Relaxed crystal structures

AgCu2VSe4 (P-42m), relaxed in r2SCAN:
{"group": "P-42m", "cell": {"a": 5.613, "c": 6.082}, "sites": [["V", "1a", 0, 0, 0], ["Cu", "2e", 0.5, 0, 0], ["Ag", "1c", 0, 0, 0.5], ["Se", "4n", 0.2466, 0.2466, 0.2166]]}

Cu2AuVSe4 (P-42m), relaxed in r2SCAN:
{"group": "P-42m", "cell": {"a": 5.638, "c": 5.888}, "sites": [["V", "1a", 0, 0, 0], ["Cu", "2e", 0.5, 0, 0], ["Au", "1c", 0, 0, 0.5], ["Se", "4n", 0.2483, 0.2483, 0.2215]]}

Cu2HgTiSe4 (P-42m), relaxed in r2SCAN:
{"group": "P-42m", "cell": {"a": 5.705, "c": 6.178}, "sites": [["Ti", "1a", 0, 0, 0], ["Cu", "2e", 0.5, 0, 0], ["Hg", "1c", 0, 0, 0.5], ["Se", "4n", 0.2535, 0.2535, 0.2155]]}

AgCu2PSe4 (I-4), relaxed in r2SCAN:
{"group": "I-4", "cell": {"a": 5.579, "c": 11.266}, "sites": [["Cu", "2a", 0, 0, 0], ["P", "2b", 0, 0, 0.5], ["Cu", "2c", 0, 0.5, 0.25], ["Ag", "2d", 0, 0.5, 0.75], ["Se", "8g", 0.2475, 0.2795, 0.1151]]}

LiCu2PSe4 (I-4), relaxed in r2SCAN:
{"group": "I-4", "cell": {"a": 5.503, "c": 11.076}, "sites": [["Cu", "2a", 0, 0, 0], ["P", "2b", 0, 0, 0.5], ["Cu", "2c", 0, 0.5, 0.25], ["Li", "2d", 0, 0.5, 0.75], ["Se", "8g", 0.2575, 0.2704, 0.1191]]}

LiCu2PSe4 (I-42m), relaxed in r2SCAN:
{"group": "I-42m", "cell": {"a": 5.737, "c": 10.32}, "sites": [["Cu", "4d", 0, 0.5, 0.25], ["Li", "2a", 0, 0, 0], ["P", "2b", 0, 0, 0.5], ["Se", "8i", 0.2746, 0.2746, 0.1274]]}

Cu2AuPSe4 (I-42m), relaxed in r2SCAN:
{"group": "I-42m", "cell": {"a": 5.711, "c": 10.596}, "sites": [["Cu", "4d", 0, 0.5, 0.25], ["Au", "2a", 0, 0, 0], ["P", "2b", 0, 0, 0.5], ["Se", "8i", 0.2745, 0.2745, 0.1294]]}

NaCu2AsSe4 (I-42m), relaxed in r2SCAN:
{"group": "I-42m", "cell": {"a": 6.095, "c": 10.146}, "sites": [["Cu", "4d", 0, 0.5, 0.25], ["Na", "2a", 0, 0, 0], ["As", "2b", 0, 0, 0.5], ["Se", "8i", 0.2807, 0.2807, 0.1427]]}

Cu2AuVSe4 (P31), relaxed in r2SCAN:
{"group": "P3_1", "cell": {"a": 8.088, "c": 9.9}, "sites": [["V", "3a", 0.6602, 0.6599, 0], ["Au", "3a", 0.0021, 0.8106, 0.1643], ["Cu", "3a", 0.5051, 0.8263, 0.1788], ["Cu", "3a", 0.5067, 0.3229, 0.1569], ["Se", "3a", 0.6522, 0.6446, 0.2393], ["Se", "3a", 0.9735, 0.81, 0.9079], ["Se", "3a", 0.481, 0.8077, 0.9377], ["Se", "3a", 0.4991, 0.344, 0.916]]}

Cu2AuVSe4 (P-3m1), relaxed in r2SCAN:
{"group": "P-3m1", "cell": {"a": 3.7, "c": 14.308}, "sites": [["V", "1a", 0, 0, 0], ["Se", "2d", "1/3", "2/3", 0.099], ["Cu", "2d", "1/3", "2/3", 0.2658], ["Se", "2c", 0, 0, 0.3316], ["Au", "1b", 0, 0, 0.5]]}

Cu2AuVSe4 (P-42c), relaxed in r2SCAN:
{"group": "P-42c", "cell": {"a": 5.764, "c": 11.268}, "sites": [["V", "2a", 0, 0, 0.25], ["Au", "2b", 0.5, 0, 0.25], ["Cu", "2d", 0, 0.5, 0.25], ["Cu", "2e", 0, 0, 0], ["Se", "8n", 0.2213, 0.2479, 0.1257]]}
